Relaxed point defects in Hf2Ta2C3 (C2/m)

Each is one defect in a periodic cell, named by the atoms that it adds and removes. Nearby atoms may have rearranged, and its site needn't be the most stable one. Unless it was free, the lattice is the bulk crystal's, which may come from another functional.

One interstitial C atom (C31Hf20Ta20), relaxed in r2SCAN with the lattice free:
71
Lattice="-4.1337 -8.0576 -5.3731 4.1337 -8.0576 5.3731 -10.7645 0 -0.037" pbc="T T T"
Hf -11.008 -8.063 -4.663
C -7.163 -8.055 -4.053
C -12.539 -9.678 -4.045
C -12.577 -6.446 -4.034
Ta -8.479 -9.653 -3.462
Ta -8.5 -6.446 -3.484
Ta -3.214 -7.981 -3.407
C -4.754 -6.446 -2.702
Ta -11.801 -12.889 -1.99
Ta -11.794 -9.653 -1.979
Ta -6.295 -7.981 -1.996
Ta -11.773 -6.446 -1.957
Ta -6.295 -4.91 -1.996
Ta -11.794 -3.239 -1.979
Ta -6.408 -11.264 -1.943
C -7.75 -12.891 -1.369
C -2.366 -11.277 -1.378
C -7.735 -9.678 -1.396
C -2.346 -8.055 -1.35
C -7.696 -6.446 -1.406
C -2.346 -4.837 -1.35
C -7.735 -3.214 -1.396
Hf -9.294 -14.503 -0.759
Hf -3.924 -12.889 -0.764
Hf -9.265 -8.063 -0.777
Hf -9.265 -4.829 -0.777
Hf -9.293 -11.289 -0.737
Hf -3.898 -9.681 -0.715
Hf -3.872 -6.446 -0.68
Hf -3.898 -3.21 -0.715
Hf -9.293 -1.602 -0.737
C -10.773 -12.893 -0.067
C -10.757 -9.668 -0.053
C -10.748 -6.446 -0.054
C -10.757 -3.223 -0.053
C -5.392 -14.503 -0.013
C -5.382 -11.281 -0.014
C -5.366 -8.056 0
C -5.366 -4.836 0
C -5.382 -1.61 -0.014
Hf -1.503 -14.503 0.65
Hf -6.875 -12.886 0.71
Hf -1.477 -11.268 0.684
Hf -6.847 -9.66 0.67
Hf -1.451 -8.06 0.733
Hf -6.845 -6.446 0.692
Hf -1.451 -4.832 0.733
Hf -6.847 -3.232 0.67
Hf -1.477 -1.624 0.684
C -3.029 -12.894 1.32
C -8.405 -11.271 1.328
C -3.009 -9.672 1.348
C -8.39 -8.058 1.302
C -8.39 -4.833 1.302
C -3.009 -3.219 1.348
C -2.993 -6.446 1.397
Ta -4.346 -11.297 1.911
Ta 1.033 -9.685 1.913
Ta -4.338 -8.06 1.923
Ta 1.028 -6.446 1.887
Ta -4.338 -4.831 1.923
Ta 1.033 -3.206 1.913
Ta 0.92 -12.968 1.966
Ta -2.274 -9.685 3.43
Ta -7.667 -8.06 3.383
Ta -2.269 -6.446 3.456
C 1.752 -6.446 3.946
C 1.768 -9.672 3.995
C -3.616 -8.058 4.004
Hf 0.209 -8.06 4.609
C -6.639 -8.056 5.306
